Relaxed structures: Fm-3m CsF(100) on Pm-3m BaSnO3(110)

4 cells of CsF(100) on 3 of BaSnO3(110), with [001] along [1-10]; the film is strained by +3.9% and −2.0% in the plane and −0.1% along its normal. The learned potential PET-MAD placed the film on the substrate, for up to three pairs of terminations. DFT then relaxed up to 6 Å on each side of the interface, with the rest of the substrate held and the rest of the film rigid, and the same atoms of each slab alone.

The interface (21 Ba, 28 Cs, 28 F, 63 O and 21 Sn atoms), relaxed in r2SCAN+rVV10:
161
Lattice="0 5.8312 0 -12.3698 0 0 0 0 53.76" pbc="T T F"
O -10.307 4.471 6.678
O -6.184 4.471 6.678
O -2.061 4.471 6.678
Ba -8.245 5.684 7.686
Ba -4.122 5.684 7.686
Ba 0.001 5.684 7.686
O -8.245 2.621 7.83
O -4.122 2.621 7.83
O 0.001 2.621 7.83
Sn -10.307 2.974 7.927
Sn -6.183 2.974 7.927
Sn -2.06 2.974 7.927
O -10.308 1.304 9.126
O -6.185 1.304 9.126
O -2.061 1.304 9.126
O -10.312 4.23 9.498
O -6.188 4.23 9.498
O -2.065 4.23 9.498
O -8.247 0.017 10.757
O -4.124 0.017 10.757
O -0.001 0.017 10.757
Ba -8.249 2.889 10.808
Ba -4.126 2.889 10.808
Ba -0.003 2.889 10.808
Sn -10.309 5.826 10.761
Sn -6.185 5.826 10.761
Sn -2.062 5.826 10.761
O -10.308 1.458 12.23
O -6.185 1.458 12.23
O -2.062 1.458 12.23
O -10.308 4.373 12.23
O -6.185 4.373 12.23
O -2.062 4.373 12.23
Ba -8.246 0 13.688
Ba -4.123 0 13.688
Ba 0 0 13.688
Sn -10.308 2.916 13.688
O -8.246 2.916 13.688
Sn -6.185 2.916 13.688
O -4.123 2.916 13.688
Sn -2.062 2.916 13.688
O 0 2.916 13.688
O -10.308 1.458 15.146
O -6.185 1.458 15.146
O -2.062 1.458 15.146
O -10.308 4.373 15.146
O -6.185 4.373 15.146
O -2.062 4.373 15.146
Sn -10.308 0 16.604
O -8.246 0 16.604
Sn -6.185 0 16.604
O -4.123 0 16.604
Sn -2.062 0 16.604
O 0 0 16.604
Ba -8.246 2.916 16.604
Ba -4.123 2.916 16.604
Ba 0 2.916 16.604
O -10.308 1.458 18.061
O -6.185 1.458 18.061
O -2.062 1.458 18.061
O -10.308 4.373 18.061
O -6.185 4.373 18.061
O -2.062 4.373 18.061
Ba -8.246 0 19.519
Ba -4.123 0 19.519
Ba 0 0 19.519
Sn -10.308 2.916 19.519
O -8.246 2.916 19.519
Sn -6.185 2.916 19.519
O -4.123 2.916 19.519
Sn -2.062 2.916 19.519
O 0 2.916 19.519
O -10.308 1.458 20.977
O -6.185 1.458 20.977
O -2.062 1.458 20.977
O -10.308 4.373 20.977
O -6.185 4.373 20.977
O -2.062 4.373 20.977
O -8.236 0.008 22.39
O -4.134 0.008 22.392
Ba -8.229 2.895 22.414
Ba -4.141 2.896 22.414
Ba 0.001 2.89 22.364
Sn -10.28 5.829 22.433
Sn -2.089 5.828 22.434
Sn -6.185 0.001 22.476
O 0.001 0.04 22.455
O -6.188 4.229 23.712
O -10.338 4.263 23.729
O -2.029 4.257 23.722
O -10.225 1.31 24.049
O -6.188 1.33 24.113
O -2.142 1.304 24.052
O 0.001 2.542 25.212
Sn -10.327 2.952 25.25
Sn -2.042 2.951 25.247
Sn -6.185 3.006 25.292
Ba 0.001 5.679 25.277
O -8.264 2.736 25.443
O -4.108 2.738 25.433
Ba -8.315 5.735 25.747
Ba -4.052 5.733 25.753
O -10.467 4.342 26.596
O -6.189 4.448 26.602
O -1.903 4.352 26.58
F -8.806 0.437 28.191
F -3.522 0.425 28.183
Cs -3.253 3.125 28.983
Cs -9.015 3.155 28.952
Cs -0.051 5.475 28.985
Cs -6.151 5.799 29.277
F -0.261 2.539 29.37
F -6.181 2.822 29.474
F -12.321 5.773 32.038
Cs -9.255 0.113 32.107
Cs -3.034 0.125 32.104
Cs -12.338 2.872 32.115
F -9.251 3.037 32.075
F -3.071 3.053 32.121
F -6.148 0.051 32.212
Cs -6.146 2.971 32.226
Cs -12.337 0.066 35.096
F -9.245 0.066 35.096
Cs -6.152 0.066 35.096
F -3.06 0.066 35.096
F -12.337 2.981 35.096
Cs -9.245 2.981 35.096
F -6.152 2.981 35.096
Cs -3.06 2.981 35.096
F -12.337 0.066 38.069
Cs -9.245 0.066 38.069
F -6.152 0.066 38.069
Cs -3.06 0.066 38.069
Cs -12.337 2.981 38.069
F -9.245 2.981 38.069
Cs -6.152 2.981 38.069
F -3.06 2.981 38.069
Cs -12.337 0.066 41.041
F -9.245 0.066 41.041
Cs -6.152 0.066 41.041
F -3.06 0.066 41.041
F -12.337 2.981 41.041
Cs -9.245 2.981 41.041
F -6.152 2.981 41.041
Cs -3.06 2.981 41.041
Cs -9.235 0.074 44.021
Cs -3.05 0.074 44.021
Cs -12.327 2.989 44.021
Cs -6.142 2.989 44.021
F -12.35 0.071 44.079
F -6.165 0.071 44.079
F -9.257 2.987 44.079
F -3.072 2.987 44.079
F -9.25 0.065 46.913
F -3.065 0.065 46.913
F -12.342 2.981 46.913
F -6.158 2.981 46.913
Cs -12.338 0.066 47.019
Cs -6.153 0.066 47.019
Cs -9.245 2.981 47.019
Cs -3.06 2.981 47.019

The strained slab of Fm-3m CsF(100) alone (28 Cs and 28 F atoms), relaxed in r2SCAN+rVV10:
56
Lattice="0 5.8312 0 -12.3698 0 0 0 0 32" pbc="T T F"
Cs -12.318 0.097 7.031
Cs -6.133 0.099 7.037
Cs -9.215 3.013 7.045
Cs -3.034 3.002 7.04
F -3.05 0.082 7.146
F -12.326 3.01 7.143
F -6.139 3.019 7.144
F -9.235 0.097 7.152
F -12.345 0.116 9.974
F -6.16 0.103 9.979
F -9.238 3.022 9.988
F -3.053 3.007 9.985
Cs -9.24 0.101 10.06
Cs -3.045 0.092 10.061
Cs -12.318 3.027 10.05
Cs -6.123 3.015 10.052
Cs -12.324 0.093 13.046
F -9.231 0.093 13.046
Cs -6.139 0.093 13.046
F -3.046 0.093 13.046
F -12.324 3.009 13.046
Cs -9.231 3.009 13.046
F -6.139 3.009 13.046
Cs -3.046 3.009 13.046
F -12.324 0.093 16.018
Cs -9.231 0.093 16.018
F -6.139 0.093 16.018
Cs -3.046 0.093 16.018
Cs -12.324 3.009 16.018
F -9.231 3.009 16.018
Cs -6.139 3.009 16.018
F -3.046 3.009 16.018
Cs -12.324 0.093 18.991
F -9.231 0.093 18.991
Cs -6.139 0.093 18.991
F -3.046 0.093 18.991
F -12.324 3.009 18.991
Cs -9.231 3.009 18.991
F -6.139 3.009 18.991
Cs -3.046 3.009 18.991
F -12.336 0.099 22.028
Cs -9.221 0.101 21.97
F -6.151 0.099 22.028
Cs -3.036 0.101 21.97
Cs -12.313 3.017 21.97
F -9.243 3.015 22.028
Cs -6.128 3.017 21.97
F -3.058 3.015 22.028
F -9.236 0.092 24.863
F -3.051 0.092 24.863
F -12.329 3.008 24.863
F -6.144 3.008 24.863
Cs -12.324 0.093 24.969
Cs -6.139 0.093 24.969
Cs -9.232 3.009 24.969
Cs -3.047 3.009 24.969
